Relaxed structures: ZrSe2 on BiI3

In the stack, the two sheets are strained by up to about 3% to share a cell.

The stack (Bi6I18Se26Zr13), relaxed in r2SCAN+rVV10:
63
Lattice="13.4024 0 0 -6.7012 11.6068 0 0 0 24.3411" pbc="T T F"
I 4.407 2.541 7.035
I 8.997 2.547 7.034
I 0.002 2.65 7.036
I -2.297 6.414 7.036
I 2.296 6.411 7.037
I 6.697 6.519 7.035
I -4.406 10.28 7.035
I 4.405 10.283 7.035
I 0.001 10.389 7.036
Bi 4.465 0.006 8.81
Bi 8.934 0 8.806
Bi 2.231 3.867 8.806
Bi 11.163 3.864 8.808
Bi -4.465 7.74 8.81
Bi 4.476 7.737 8.804
I 6.693 1.22 10.588
I 2.297 1.321 10.593
I 11.109 1.325 10.59
I 0.006 5.079 10.574
I 4.419 5.2 10.573
I 8.996 5.186 10.587
I 6.704 8.967 10.585
I -2.308 9.056 10.584
I 2.292 9.075 10.568
Se 8.049 0.465 14.172
Se 4.434 1.36 14.166
Se 0.82 2.257 14.166
Se 10.62 3.151 14.168
Se 7.011 4.038 14.162
Se 3.396 4.929 14.183
Se -0.209 5.83 14.187
Se -3.812 6.722 14.171
Se 5.976 7.605 14.173
Se 2.373 8.496 14.192
Se -1.229 9.401 14.179
Se -4.842 10.289 14.161
Se 4.949 11.177 14.165
Zr 0.31 0.168 15.765
Zr 10.105 1.064 15.774
Zr 6.495 1.956 15.769
Zr 2.886 2.846 15.774
Zr -0.722 3.74 15.778
Zr 9.075 4.636 15.774
Zr 5.463 5.524 15.773
Zr 1.855 6.419 15.787
Zr -1.752 7.317 15.777
Zr 8.042 8.204 15.768
Zr 4.437 9.098 15.778
Zr 0.827 9.994 15.781
Zr -2.784 10.885 15.774
Se 2.371 0.764 17.374
Se 12.167 1.656 17.375
Se 8.557 2.553 17.374
Se 4.95 3.441 17.375
Se 1.339 4.331 17.379
Se -2.268 5.23 17.378
Se 7.525 6.122 17.373
Se 3.92 7.013 17.381
Se 0.309 7.91 17.383
Se -3.3 8.804 17.376
Se 6.499 9.695 17.375
Se 2.891 10.588 17.378
Se -0.721 11.482 17.377
